Relaxed surfaces of In2Se5 (P212121)

Miller indices refer to the conventional cell with roughly a = 8.1 Å, b = 5.3 Å, c = 18.9 Å. A slab's termination, or an adsorbate's site, needn't be the most stable one. Unless it was free, the lattice is the bulk crystal's, which may come from another functional.

A (001) slab (8 In and 20 Se atoms), relaxed in r2SCAN+D4:
28
Lattice="5.3316 0 0 0 8.1258 0 0 0 32.2928" pbc="T T F"
Se 1.75 3.01 7.21
Se 2.818 1.126 8.109
Se 2.785 4.938 8.052
In 1.439 5.066 10.226
Se 5.074 7.113 10.225
In 1.433 1.026 10.259
Se 5.094 3.044 10.256
Se 2.408 1.021 12.712
In 4.111 3.063 12.69
Se 2.427 5.078 12.661
In 4.085 7.101 12.672
Se 0.183 3.198 14.826
Se 0.186 6.992 14.789
Se 4.434 5.105 15.743
Se 3.564 1.042 16.55
Se 2.48 2.929 17.504
Se 2.483 7.261 17.466
Se 0.238 1.015 19.632
In 3.913 3.038 19.621
Se 0.258 5.084 19.581
In 3.887 7.126 19.603
In 1.233 5.089 22.034
Se 2.904 7.106 22.037
In 1.227 1.003 22.067
Se 2.923 3.05 22.068
Se 5.213 0.875 24.241
Se 5.18 5.188 24.183
Se 0.916 7.073 25.083

A (111) slab (24 In and 60 Se atoms), relaxed in r2SCAN+D4 with the first 37 atoms held:
84
Lattice="9.7188 0 0 2.9248 19.2872 0 0 0 29.0673" pbc="T T F"
Se 10.557 11.076 11.507
Se 3.754 17.927 11.824
Se 9.004 3.531 11.877
Se 11.284 18.851 11.898
In 6.364 3.474 12.163
In 3.097 15.559 12.54
Se 5.484 1.14 12.738
Se 10.206 15.463 12.816
In 9.677 12.902 13.069
Se 8.662 7.92 13.223
Se 1.839 9.734 13.194
Se 7.037 12.825 13.351
Se 5.834 5.647 13.542
Se 4.015 10.625 13.534
In 3.225 5.609 13.831
Se 2.667 3.052 14.066
Se 7.378 17.35 14.122
In 9.784 2.978 14.345
In 6.51 15.019 14.721
Se 3.88 14.983 15.012
Se 4.483 18.957 14.965
Se 9.101 0.618 15.062
In 3.332 12.41 15.235
Se 2.568 7.401 15.536
Se 10.449 12.351 15.518
Se 9.236 5.175 15.701
Se 7.632 10.046 15.844
Se 4.757 8.26 15.885
In 6.606 5.077 15.977
Se 6.079 2.501 16.214
Se 10.548 16.896 16.161
Se 8.359 17.82 16.235
In 3.439 2.443 16.5
In 9.891 14.529 16.877
Se 2.559 0.11 17.075
Se 7.281 14.433 17.153
Se 5.737 6.89 17.56
Se 3.226 11.785 7.567
Se 9.428 13.891 9.022
Se 8.702 6.472 9.101
Se 4.655 10.632 9.052
Se 6.727 11.755 9.11
In 2.004 12.961 9.442
Se 5.49 4.086 9.711
Se 10.332 18.272 9.809
In 6.35 6.57 9.939
In 3.008 3.85 10.519
In 9.173 16.042 10.459
Se 4.58 0.632 10.628
Se 2.326 1.446 10.602
In 6.303 13.637 10.808
Se 6.619 16.155 10.805
Se 2.412 6.209 11.341
Se 5.445 8.451 11.348
Se 3.706 13.371 11.354
In 9.458 6.137 11.535
Se 7.62 9.341 11.64
In 6.686 11.866 17.364
Se 8.569 8.64 17.525
Se 4.085 11.79 17.687
Se 2.944 4.649 17.793
Se 10.805 9.452 17.834
Se 9.448 2.17 18.199
In 10.084 4.667 18.188
Se 4.527 16.246 18.364
In 6.868 2.135 18.817
In 10.059 11.502 19.05
Se 11.327 17.962 19.136
In 3.647 13.964 19.177
Se 10.704 13.965 19.375
Se 9.244 19.012 19.496
In 1.346 0.915 19.783
Se 7.59 11.329 19.849
Se 9.427 6.408 19.921
Se 6.505 4.368 19.954
In 3.952 4.064 20.189
Se 1.918 7.172 20.313
Se 5.532 16.88 20.402
Se 3.677 1.495 20.494
Se 7.758 15.965 20.458
In 6.789 13.676 20.762
Se 2.851 18.547 21.094
Se 4.44 13.173 21.476
Se 2.79 5.647 21.852

A (113) slab (24 In and 60 Se atoms), relaxed in r2SCAN+D4 with the first 47 atoms held:
84
Lattice="9.7188 0 0 -0.9443 23.0427 0 0 0 29.2627" pbc="T T F"
Se 8.409 3.297 11.83
Se 2.21 5.836 11.933
Se 7.688 13.674 11.858
Se 2.935 20.439 11.887
Se 6.434 22.967 11.955
In 9.288 5.675 12.177
Se 5.367 8.506 12.465
Se 0.146 14.371 12.508
In 2.736 8.312 12.683
In 5.808 16.656 12.935
Se 8.418 10.631 13.149
Se 3.168 16.478 13.167
Se 4.483 1.096 13.34
In -0.772 19.317 13.445
Se 6.337 19.124 13.664
Se -0.116 21.78 13.672
Se 2.307 1.939 13.787
Se 5.591 4.568 13.781
Se 0.887 11.295 13.796
In 2.99 4.394 14.011
Se 7.415 22.608 14.089
Se 8.759 7.169 14.272
Se 3.763 12.965 14.43
In 6.15 7.025 14.526
Se 1.868 9.395 14.832
In -0.537 15.385 14.756
Se 6.58 15.224 14.996
In 2.641 17.995 15.262
Se 5.484 0.71 15.46
Se 4.764 11.087 15.488
Se 0.011 17.852 15.518
Se 9.004 3.249 15.563
Se 3.509 20.38 15.585
In 6.364 3.088 15.807
Se 2.442 5.919 16.095
Se 6.94 11.784 16.138
In -0.188 5.725 16.313
In 2.883 14.069 16.565
Se 5.493 8.044 16.779
Se 0.243 13.891 16.797
Se 0.614 21.552 16.97
In 6.021 16.73 17.075
Se 3.412 16.537 17.294
Se 6.678 19.193 17.302
Se 2.667 1.981 17.411
Se 7.681 8.708 17.426
Se 8.157 22.394 17.417
Se -0.56 16.755 7.588
Se 1.061 15.535 8.766
Se 2.997 16.858 8.882
Se 5.82 19.104 9.434
In 7.932 17.747 9.59
Se 7.45 3.606 9.728
Se 5.225 4.355 9.996
Se 8.391 7.125 10.106
Se 2.003 9.499 10.495
In 5.927 6.61 10.836
Se 6.55 15.48 10.772
In 2.517 18.124 11.036
In -0.371 9.312 11.22
Se -0.078 17.74 11.539
In 5.491 20.551 11.578
Se 4.49 19.999 17.703
In 0.038 1.816 17.794
Se 5.823 4.597 17.848
In 6.193 13.159 18.079
In 3.239 4.396 18.191
Se 8.664 6.837 18.44
Se 3.729 12.683 18.711
In 4.07 0.289 18.751
In -0.181 15.429 18.943
Se 0.602 17.885 19.125
Se 1.631 21.313 19.114
Se 6.866 15.33 19.22
Se 6.482 0.591 19.253
Se 9.371 3.431 19.706
In 6.818 3.118 19.834
Se 2.58 5.409 20.422
In 2.926 14.582 20.377
Se 0.581 13.854 20.825
Se 3.812 16.864 20.971
Se 4.769 5.976 21.059
Se 1.614 17.696 21.224
Se 5.681 4.024 21.957

A (113) slab (40 In and 100 Se atoms), relaxed in r2SCAN+D4 with the first 47 atoms held:
140
Lattice="9.7188 0 0 -0.9443 23.0427 0 0 0 36.5231" pbc="T T F"
Se 5.484 0.71 15.46
Se 4.764 11.087 15.488
Se 0.011 17.852 15.518
Se 9.004 3.249 15.563
Se 3.509 20.38 15.585
In 6.364 3.088 15.807
Se 2.442 5.919 16.095
Se 6.94 11.784 16.138
In -0.188 5.725 16.313
In 2.883 14.069 16.565
Se 5.493 8.044 16.779
Se 0.243 13.891 16.797
Se 0.614 21.552 16.97
In 6.021 16.73 17.075
Se 3.412 16.537 17.294
Se 6.678 19.193 17.302
Se 2.667 1.981 17.411
Se 7.681 8.708 17.426
Se 8.157 22.394 17.417
In 0.065 1.807 17.641
Se 4.49 20.021 17.719
Se 5.834 4.582 17.902
Se 0.838 10.378 18.061
In 3.225 4.438 18.156
In 6.257 12.797 18.386
Se 8.662 6.808 18.463
Se 3.655 12.637 18.626
In -0.284 15.408 18.892
Se 1.839 8.5 19.118
Se 6.805 15.265 19.148
Se 1.615 21.165 19.091
Se 6.079 0.662 19.193
Se 0.584 17.793 19.215
In 3.439 0.501 19.437
Se 9.236 3.332 19.725
Se 4.015 9.197 19.768
In 6.606 3.137 19.943
In -0.042 11.482 20.195
Se 2.568 5.457 20.41
Se 7.037 11.304 20.427
Se 7.408 18.965 20.6
In 3.097 14.143 20.705
Se 0.487 13.95 20.924
Se 3.754 16.606 20.933
Se 5.232 19.807 21.047
Se 8.516 22.437 21.041
Se 4.757 6.121 21.056
Se 8.972 16.816 7.593
Se 0.898 15.591 8.736
Se 2.81 16.941 8.888
Se 5.584 18.965 9.539
Se 7.333 3.366 9.741
In 7.739 17.641 9.659
Se 5.11 4.081 10.065
Se 8.234 6.882 10.224
Se 1.676 9.371 10.451
Se 6.465 15.414 10.854
In 5.791 6.32 10.989
In 2.339 18.147 11.082
In 9.077 9.109 11.377
Se -0.23 17.645 11.594
In 5.275 20.403 11.676
Se 8.344 2.974 11.81
Se 7.667 13.589 11.869
Se 6.374 22.746 11.861
Se 2.144 5.719 11.965
Se 2.72 20.458 12.043
In 9.268 5.345 12.171
Se 5.216 8.391 12.402
Se 0.086 14.22 12.54
In 2.543 8.297 12.603
In 5.696 16.669 13.001
Se 3.092 16.434 13.133
Se 8.255 10.557 13.278
Se 4.503 1.062 13.352
In 8.857 19.316 13.439
Se -0.168 21.756 13.533
Se 6.275 19.079 13.745
Se 2.311 1.861 13.764
Se 5.546 4.605 13.778
Se 0.753 11.219 13.867
Se 7.371 22.563 13.993
In 2.922 4.312 14.054
Se 8.724 7.018 14.159
Se 3.737 12.94 14.423
In 6.117 7.05 14.55
In -0.546 15.418 14.746
Se 1.79 9.313 14.839
Se 6.577 15.199 15.008
In 2.641 17.996 15.194
Se 1.578 17.43 21.347
In 5.916 22.274 21.328
Se 2.911 1.967 21.544
Se 7.724 7.787 21.589
In 0.312 1.835 21.803
In 3.411 10.244 22.017
Se 5.745 4.234 22.095
Se 0.796 10.171 22.343
In 6.534 12.893 22.483
Se 8.737 5.91 22.691
Se 7.459 15.261 22.718
Se 3.923 12.716 22.776
Se 8.497 18.615 22.762
Se 2.256 21.092 22.805
In -0.358 21.039 23.131
Se 1.242 6.596 23.194
Se 6.299 0.877 23.299
In 3.688 0.492 23.62
In 6.826 8.912 23.682
Se 9.44 3.063 23.993
Se 4.233 8.864 24.095
Se 4.58 16.56 24.109
In 0.31 11.826 24.346
Se 7.41 11.378 24.455
Se 5.636 20.233 24.533
Se 1.946 3.607 24.638
Se 0.944 14.251 24.57
Se 8.418 15.022 24.862
Se 2.499 17.389 24.857
In 0.58 8.189 25.016
In 3.067 19.87 25.116
Se -0.867 22.661 25.077
In 7.293 18.456 25.434
In 6.261 22.572 25.448
Se 2.859 1.731 25.7
Se 7.868 7.714 25.845
Se 5.855 16.453 26.12
In 3.891 10.522 26.195
Se 4.673 12.987 26.291
Se 1.217 10.286 26.364
Se -0.133 18.742 26.427
Se 2.723 21.587 26.942
In 0.165 21.246 27.089
In 7.123 9.722 27.399
Se 6.63 0.576 27.679
Se 4.805 8.998 28.031
Se 7.989 12.018 28.016
Se 8.845 1.091 28.27
Se 5.796 12.833 28.337
Se 8.769 22.18 29.207

A (101) slab (16 In and 40 Se atoms), relaxed in r2SCAN+D4:
56
Lattice="5.3316 0 0 0 20.4488 0 0 0 29.8209" pbc="T T F"
Se 2.762 13.233 7.107
Se 5.242 0.903 7.649
In 1.881 11.174 8.28
Se 1.766 14.824 8.552
Se 2.678 8.844 8.671
Se 2.44 3.956 9.046
In 0.766 19.529 9.117
In 3.836 1.882 9.59
Se 5.196 11.92 9.757
Se 5.19 17.276 9.832
Se 3.531 5.455 10.489
Se 2.872 14.71 10.623
Se 2.792 20.102 10.646
In 4.137 9.632 10.657
Se 0.161 2.58 11.58
In 1.46 12.812 11.656
Se 0.268 7.858 11.779
Se 0.936 17.207 11.96
In 1.199 0.4 12.609
Se 2.465 5.325 12.597
Se 2.511 10.586 12.554
Se 5.133 18.798 13.288
In 3.886 3.384 13.461
Se 5.112 13.659 13.505
Se 4.487 7.781 13.859
In 4.139 11.379 14.424
Se 2.9 1.157 14.481
Se 2.889 16.418 14.591
Se 0.223 9.412 15.23
Se 0.234 4.224 15.34
In 1.473 14.45 15.396
Se 1.821 18.049 15.962
Se 2.446 12.171 16.316
In 1.22 1.997 16.36
Se 2.467 7.031 16.533
Se 5.131 0.056 17.224
In 3.865 4.981 17.212
Se 5.177 15.244 17.267
Se 3.601 8.623 17.861
Se 2.934 17.971 18.041
Se 2.827 2.801 18.241
In 4.126 13.018 18.165
Se 0.127 5.728 19.175
Se 0.206 11.12 19.197
In 1.471 16.198 19.164
Se 0.865 20.374 19.332
Se 2.524 8.554 19.989
Se 2.53 13.909 20.064
In 1.17 3.499 20.231
In 3.432 6.301 20.704
Se 5.106 1.425 20.775
Se 0.013 16.986 21.15
Se 4.432 11.006 21.269
In 4.547 14.656 21.541
Se 2.576 4.478 22.172
Se 0.096 12.597 22.714

A (112) slab (24 In and 60 Se atoms), relaxed in r2SCAN+D4 with the first 37 atoms held:
84
Lattice="9.7188 0 0 -3.8691 20.7752 0 0 0 28.6149" pbc="T T F"
Se 5.591 4.429 12.024
Se -0.959 7.076 12.053
Se 4.483 0.933 12.197
Se 1.868 9.365 12.216
In 2.99 4.298 12.281
In 6.15 6.978 12.328
Se 2.307 1.84 12.49
Se 4.764 11.145 12.566
Se -3.04 19.443 12.936
Se 6.94 11.946 13.084
In 2.883 14.269 13.105
In 6.021 16.978 13.142
Se 4.49 20.331 13.202
Se 0.243 14.135 13.365
Se 3.412 16.827 13.392
Se 9.004 3.441 14.01
Se 2.442 6.163 14.066
In 6.364 3.325 14.278
In -0.188 6.01 14.315
Se 5.484 0.923 14.352
Se 5.493 8.375 14.369
Se 7.681 9.142 14.89
In 6.257 13.336 15.121
Se 0.584 18.4 15.064
Se 0.838 10.897 15.223
In -0.284 15.994 15.163
Se 3.655 13.219 15.385
Se -2.914 15.899 15.439
Se 2.667 2.516 16.05
Se 5.834 5.163 16.079
Se -1.057 7.452 16.242
Se -2.311 19.795 16.223
In 0.065 2.385 16.307
In 3.225 5.065 16.355
Se 5.232 20.703 16.516
Se 1.839 9.232 16.592
Se 3.754 17.53 16.962
Se 6.101 14.282 7.518
Se 1.775 8.719 7.883
Se 8.348 6.17 8.109
Se 7.46 2.643 8.288
Se 5.222 3.392 8.406
Se -2.178 12.852 8.722
In -0.553 8.582 8.802
In 5.886 5.768 8.883
Se -0.106 13.939 9.01
Se 2.59 16.071 9.356
In 4.867 15.032 9.601
Se 2.184 5.342 10
Se 5.292 8.005 9.992
In 2.619 7.974 10.185
Se 8.408 2.666 10.418
In -0.407 5.079 10.389
Se -1.408 10.226 10.519
Se 0.769 11.047 10.945
In -0.517 15.454 11.049
Se 3.549 20.165 11.03
Se 3.666 12.789 11.146
In 2.356 17.878 11.215
Se 6.602 15.07 11.532
Se -0.198 17.911 11.591
Se 4.07 9.934 17.07
In -0.115 12.329 17.094
In 3.101 15.109 17.118
Se 1.56 18.397 17.22
Se 7.009 12.259 17.414
Se 0.498 14.86 17.427
In 4.042 1.082 17.698
Se -0.335 4.282 17.983
Se 6.47 1.416 18.094
In 6.845 3.991 18.247
Se 2.58 6.417 18.422
Se -1.316 19.929 18.386
In 3.319 11.709 18.657
Se 4.786 7.036 19.009
Se -2.299 16.602 18.986
In 6.617 14.164 19.259
Se 0.857 11.381 19.429
Se 3.948 14.053 19.462
Se 5.643 5.208 20.184
In 0.079 13.561 20.699
Se 0.941 15.922 20.939
Se -1.257 16.774 21.073
Se -2.261 12.931 21.341

A (010) slab (16 In and 40 Se atoms), relaxed in r2SCAN+D4 with the first 20 atoms held:
56
Lattice="8.1258 0 0 0 18.765 0 0 0 25.4852" pbc="T T F"
Se 7.088 18.359 10.973
In 1.002 15.305 11.291
In 5.089 15.283 11.297
In 1.026 3.482 11.522
In 5.065 3.46 11.528
Se 3.025 0.406 11.846
Se 1.014 5.933 12.502
Se 5.083 5.893 12.52
Se 2.926 10.734 12.549
Se 7.257 10.705 12.556
Se 4.932 1.322 12.929
Se 1.137 1.352 12.936
Se 3.049 15.315 12.984
Se 7.106 15.275 12.966
Se 1.038 9.789 13.639
In 7.124 12.842 13.957
In 3.037 12.864 13.963
In 3.061 5.923 14.194
In 7.1 5.901 14.188
Se 5.101 8.976 14.512
Se 0.984 5.834 7.209
Se 5.059 5.822 7.201
Se 2.829 10.623 7.302
Se 0.94 9.256 7.433
Se 7.175 10.666 7.49
In 7.073 5.945 8.722
In 3.031 5.986 8.699
Se 5.081 8.927 9.435
Se 1.175 13.222 9.683
In 3.039 11.208 9.806
Se 5.255 17.396 9.836
Se 3.044 3.517 9.894
Se 7.105 3.454 9.929
In 7.291 11.559 9.889
Se 0.87 17.488 9.907
Se 3.094 8.022 10.411
Se 6.994 7.953 10.449
Se 5.068 12.742 10.623
Se 7.121 3.359 14.862
Se 5.195 17.336 15.037
Se 0.969 17.405 15.075
In 4.898 2.177 15.596
Se 6.934 8.014 15.649
Se 3.193 8.105 15.578
Se 5.084 12.836 15.556
Se 1.019 12.899 15.592
In 1.024 1.825 15.679
Se 2.888 3.839 15.802
Se 7.108 18.31 16.05
In 5.115 15.327 16.763
In 1.032 15.368 16.786
Se 5.014 1.284 17.995
Se 3.123 18.639 18.052
Se 1.234 1.241 18.184
Se 3.079 15.216 18.276
Se 7.13 15.204 18.284

A (221) slab (40 In and 100 Se atoms), relaxed in r2SCAN+D4 with the first 69 atoms held:
140
Lattice="9.7188 0 0 2.9248 37.7938 0 0 0 28.4164" pbc="T T F"
Se 10.557 29.601 11.597
Se 5.484 1.238 11.746
Se 7.681 27.832 11.842
Se 4.483 19.193 11.914
Se 2.307 20.147 11.901
Se 5.834 5.808 12.027
Se 2.442 24.747 12.014
In 6.51 15.253 12.124
In 3.097 34.174 12.108
In 3.225 5.803 12.32
In 9.53 24.681 12.299
Se 3.88 15.25 12.416
Se 10.206 34.11 12.393
Se 2.667 3.29 12.846
Se 9.004 22.149 12.83
In 3.332 12.72 12.934
In 9.677 31.595 12.939
In 9.784 3.248 13.132
In 6.364 22.125 13.121
Se 10.449 12.694 13.221
Se 7.037 31.55 13.228
Se 10.548 17.283 13.338
Se 8.359 18.21 13.306
Se 11.557 28.462 13.426
Se 7.378 36.134 13.475
Se 8.662 26.663 13.664
Se 4.015 29.386 13.661
Se 2.568 7.779 13.807
Se 7.632 10.442 13.81
Se 5.484 19.872 13.959
Se 1.558 0.033 14.127
Se 9.101 0.987 14.115
Se 4.757 8.672 14.055
Se 9.236 5.587 14.227
Se 5.834 24.442 14.241
In 9.891 15.014 14.321
In 6.51 33.887 14.337
In 6.606 5.521 14.512
In 3.225 24.437 14.533
Se 7.281 14.95 14.607
Se 3.88 33.884 14.63
Se 6.079 2.989 15.043
Se 2.667 21.924 15.059
In 3.332 31.354 15.147
In 6.752 12.435 15.152
In 3.439 2.965 15.334
In 9.784 21.882 15.345
Se 4.112 12.39 15.441
Se 10.449 31.328 15.434
Se 8.359 36.844 15.519
Se 8.633 9.302 15.639
Se 10.548 35.917 15.552
Se 4.454 16.974 15.688
Se 5.737 7.503 15.877
Se 1.09 10.226 15.875
Se 2.568 26.413 16.02
Se 7.632 29.076 16.023
Se 2.559 0.712 16.173
Se 1.558 18.667 16.34
Se 9.101 19.621 16.328
Se 4.757 27.306 16.269
Se 9.236 24.221 16.44
Se 2.91 5.282 16.454
In 9.891 33.648 16.535
In 3.585 14.727 16.55
In 10.019 5.277 16.746
In 6.606 24.155 16.725
Se 10.674 14.725 16.843
Se 7.281 33.584 16.82
Se 8.723 6.082 7.511
Se 3.207 29.864 7.589
Se 5.547 3.807 8.438
In 6.373 6.304 8.352
Se 9.43 32.12 8.798
Se 6.723 30.032 9.088
Se 10.315 36.563 9.105
In 3.064 3.673 9.24
Se 4.667 28.886 9.17
In 11.721 31.237 9.334
Se 5.446 8.4 9.38
Se 10.553 10.933 9.481
Se 2.349 1.305 9.571
Se 4.607 0.49 9.702
Se 7.667 9.216 9.713
Se 2.447 6.112 9.768
Se 8.864 24.719 9.786
In 9.504 6.05 9.949
In 9.166 34.411 9.988
Se 6.615 34.566 10.329
In 6.493 24.914 10.506
Se 9.045 3.508 10.611
Se 5.595 22.426 10.556
In 6.296 32.062 10.6
Se 6.75 13.022 10.81
In 6.45 3.473 10.955
In 9.099 12.285 11.044
Se 3.752 36.413 11.086
Se 11.288 37.336 11.123
Se 7.492 17.454 11.245
Se 3.706 31.858 11.188
Se 1.908 9.736 11.258
In 3.137 22.41 11.349
Se 4.014 10.784 11.398
Se 8.643 7.963 11.453
Se 5.502 26.926 11.638
In 9.981 12.295 16.947
Se 9.403 2.804 17.07
In 3.972 21.096 17.152
In 6.672 31.067 17.319
Se 6.353 21.68 17.466
In 6.824 2.904 17.693
Se 7.522 12.177 17.72
Se 5.39 17.759 17.708
Se 4.075 31.015 17.656
Se 8.524 27.877 17.834
Se 4.511 35.52 17.823
Se 7.608 16.879 17.851
Se 5.61 26.086 18.098
Se 10.766 28.636 18.149
Se 9.382 7.241 18.251
In 6.644 14.609 18.325
Se 2.495 19.46 18.379
Se 11.282 37.296 18.403
Se 6.27 0.582 18.631
Se 6.466 5.24 18.592
Se 1.861 8.051 18.579
In 1.311 1.807 18.824
In 3.915 4.966 18.888
In 3.634 33.344 18.886
Se 4.282 14.181 18.985
In 10.058 30.869 19.03
Se 10.692 33.357 19.082
Se 3.633 2.45 19.493
Se 7.581 30.817 19.841
Se 5.5 36.384 19.783
Se 7.733 35.498 19.945
Se 9.593 0.297 20.29
Se 2.724 6.746 20.316
In 6.776 33.249 20.487
Se 4.43 32.823 21.262

A (103) slab (24 In and 60 Se atoms), relaxed in r2SCAN+D4 with the first 56 atoms held:
84
Lattice="5.3316 0 0 0 30.7634 0 0 0 33.1153" pbc="T T F"
Se 2.889 19.206 11.931
In 4.117 3.82 11.966
Se 2.859 11.523 12.127
Se 5.091 8.539 12.477
Se 1.77 13.595 12.529
Se 5.138 16.391 12.463
In 3.886 23.891 12.495
Se 2.443 5.44 13.175
In 1.214 20.79 13.188
Se 2.48 28.552 13.358
Se 0.186 2.621 13.741
In 1.445 10.136 13.747
Se 0.241 25.527 13.714
Se 3.562 30.622 13.795
In 4.111 7.034 14.412
Se 2.852 14.548 14.418
Se 0.896 17.31 14.364
Se 2.907 22.406 14.445
Se 5.145 19.38 14.801
Se 5.109 11.729 14.983
In 3.88 27.143 14.971
Se 4.435 3.574 15.63
Se 2.472 0.778 15.696
Se 2.425 8.63 15.682
In 1.221 24.042 15.664
Se 0.193 5.647 16.032
In 1.451 13.35 16.193
Se 0.223 28.727 16.228
In 4.117 10.259 16.922
Se 2.889 25.645 16.888
Se 2.859 17.962 17.083
Se 5.091 14.978 17.434
Se 5.138 22.83 17.419
Se 1.77 20.035 17.485
In 3.886 30.33 17.451
Se 2.443 11.879 18.132
In 1.214 27.229 18.145
Se 2.48 4.228 18.314
Se 0.241 1.203 18.67
Se 0.186 9.06 18.697
In 1.445 16.575 18.703
Se 3.562 6.298 18.752
Se 0.896 23.749 19.32
In 4.111 13.473 19.368
Se 2.852 20.987 19.375
Se 2.907 28.845 19.402
Se 5.145 25.819 19.758
In 3.88 2.818 19.927
Se 5.109 18.168 19.94
Se 4.435 10.013 20.587
Se 2.425 15.069 20.638
In 1.221 30.481 20.621
Se 2.472 7.217 20.653
Se 0.193 12.086 20.989
In 1.451 19.789 21.15
Se 0.223 4.403 21.184
Se 2.643 5.151 7.061
Se 1.635 7.205 7.599
Se 2.489 22.139 8.383
Se 0.023 18.878 8.644
Se 3.552 24.163 8.878
In 1.837 3.891 9.113
Se 2.786 8.156 9.396
In 3.909 20.634 9.89
Se 5.166 5.304 10.032
Se 2.699 2.105 10.603
Se 2.5 25.13 10.744
In 0.888 17.976 10.799
In 1.478 6.954 11.26
Se 0.189 22.248 11.269
Se 2.855 1.36 21.847
In 4.144 16.655 21.856
In 3.554 5.632 22.316
Se 5.165 29.242 22.371
Se 0.033 21.504 22.512
Se 2.501 18.304 23.083
In 1.243 2.975 23.225
Se 0.12 15.452 23.719
In 4.503 19.717 24.002
Se 0.886 30.209 24.237
Se 2.689 4.73 24.471
Se 5.155 1.47 24.733
Se 4.301 16.403 25.516
Se 5.308 18.457 26.055

A (103) slab (40 In and 100 Se atoms), relaxed in r2SCAN+D4 with the first 56 atoms held:
140
Lattice="5.3316 0 0 0 30.7634 0 0 0 43.0285" pbc="T T F"
In 4.117 10.259 16.922
Se 2.889 25.645 16.888
Se 2.859 17.962 17.083
Se 5.091 14.978 17.434
Se 5.138 22.83 17.419
Se 1.77 20.035 17.485
In 3.886 30.33 17.451
Se 2.443 11.879 18.132
In 1.214 27.229 18.145
Se 2.48 4.228 18.314
Se 0.241 1.203 18.67
Se 0.186 9.06 18.697
In 1.445 16.575 18.703
Se 3.562 6.298 18.752
Se 0.896 23.749 19.32
In 4.111 13.473 19.368
Se 2.852 20.987 19.375
Se 2.907 28.845 19.402
Se 5.145 25.819 19.758
In 3.88 2.818 19.927
Se 5.109 18.168 19.94
Se 4.435 10.013 20.587
Se 2.425 15.069 20.638
In 1.221 30.481 20.621
Se 2.472 7.217 20.653
Se 0.193 12.086 20.989
In 1.451 19.789 21.15
Se 0.223 4.403 21.184
Se 2.889 1.32 21.844
In 4.117 16.698 21.879
Se 2.859 24.401 22.04
In 3.886 6.006 22.408
Se 5.091 21.417 22.39
Se 1.77 26.474 22.442
Se 5.138 29.269 22.376
In 1.214 2.905 23.101
Se 2.443 18.319 23.089
Se 2.48 10.667 23.271
Se 0.241 7.642 23.627
Se 3.562 12.737 23.708
Se 0.186 15.499 23.654
In 1.445 23.014 23.66
In 4.111 19.912 24.325
Se 2.852 27.426 24.331
Se 0.896 30.189 24.277
Se 2.907 4.521 24.358
Se 5.145 1.495 24.714
In 3.88 9.258 24.884
Se 5.109 24.607 24.897
Se 4.435 16.452 25.543
In 1.221 6.156 25.577
Se 2.472 13.656 25.609
Se 2.425 21.508 25.595
Se 0.193 18.525 25.945
Se 0.223 10.842 26.141
In 1.451 26.228 26.106
Se 2.636 5.018 7.057
Se 1.611 7.072 7.565
Se 2.441 22.21 8.323
Se 5.237 18.866 8.603
Se 3.501 24.225 8.861
In 1.826 3.793 9.125
Se 2.754 8.052 9.35
In 3.825 20.663 9.822
Se 5.15 5.181 10.048
Se 2.651 1.966 10.605
Se 2.446 25.152 10.746
In 0.753 17.985 10.771
In 1.436 6.897 11.241
Se 0.132 22.255 11.219
Se 2.773 19.238 11.83
In 4.105 3.63 11.953
Se 2.877 11.527 12.117
Se 5.103 8.544 12.461
Se 1.843 13.601 12.543
Se 5.179 16.368 12.496
In 3.847 23.882 12.46
Se 2.488 5.407 13.124
In 1.168 20.843 13.169
Se 2.51 28.589 13.329
In 1.465 10.139 13.736
Se 0.206 25.511 13.708
Se 0.248 2.63 13.786
Se 3.57 30.633 13.833
In 4.114 7.01 14.384
Se 2.87 14.561 14.441
Se 0.919 17.346 14.382
Se 2.878 22.408 14.434
Se 5.115 19.386 14.775
Se 5.123 11.727 14.979
In 3.86 27.149 14.955
Se 4.477 3.594 15.644
Se 2.478 0.801 15.711
Se 2.441 8.627 15.661
In 1.21 24.054 15.661
Se 0.217 5.683 16.028
In 1.451 13.348 16.199
Se 0.216 28.721 16.226
Se 2.882 7.765 26.802
In 4.117 23.139 26.83
Se 2.883 0.04 27
Se 5.144 4.922 27.318
Se 1.812 2.129 27.384
In 3.876 12.433 27.367
Se 5.107 27.86 27.368
Se 2.457 24.76 28.049
In 1.194 9.338 28.073
Se 2.449 17.1 28.254
Se 0.213 14.079 28.594
Se 3.585 19.14 28.646
Se 0.204 21.925 28.587
In 1.448 29.477 28.645
Se 2.914 3.093 29.243
Se 0.905 5.853 29.196
Se 2.872 10.975 29.32
In 4.131 26.348 29.292
Se 5.176 7.897 29.7
Se 5.154 0.316 29.905
In 3.834 15.644 29.86
Se 2.513 20.119 30.532
Se 4.509 22.885 30.486
In 1.181 12.605 30.568
Se 2.438 27.943 30.568
Se 0.212 24.96 30.911
In 1.439 2.093 31.075
Se 0.107 17.248 31.199
Se 2.798 14.231 31.809
In 4.102 29.589 31.788
Se 5.112 11.335 32.283
In 3.419 18.502 32.257
Se 5.317 3.758 32.424
Se 2.485 0.543 32.981
In 1.16 15.824 33.207
Se 0.088 28.434 33.678
In 4.491 1.93 33.903
Se 0.835 12.262 34.168
Se 2.571 17.62 34.426
Se 5.107 14.276 34.705
Se 4.277 29.415 35.463
Se 5.301 0.706 35.971
